Relaxed structures from a DFT study of the gas-phase protolysis BCl3 + HN(CH3)2 → BCl2N(CH3)2 + HCl

They can include metastable forms and fragments. Learned potentials proposed many of the starting structures.

The reactants' complex (1 B, 2 C, 3 Cl, 7 H and 1 N atoms, singlet), relaxed in ωB97X-D3(BJ):
14
pbc="F F F"
Cl 0.568 2.11 -1.725
B 0.765 0.349 -1.247
Cl 0.353 -0.75 -2.658
Cl 2.405 -0.01 -0.526
C -0.238 0.951 1.085
H -1.068 0.749 1.778
H -0.259 1.994 0.754
H 0.721 0.743 1.574
N -0.356 0.059 -0.099
H -1.231 0.279 -0.574
C -0.412 -1.363 0.332
H 0.544 -1.613 0.807
H -0.557 -2 -0.547
H -1.236 -1.497 1.046
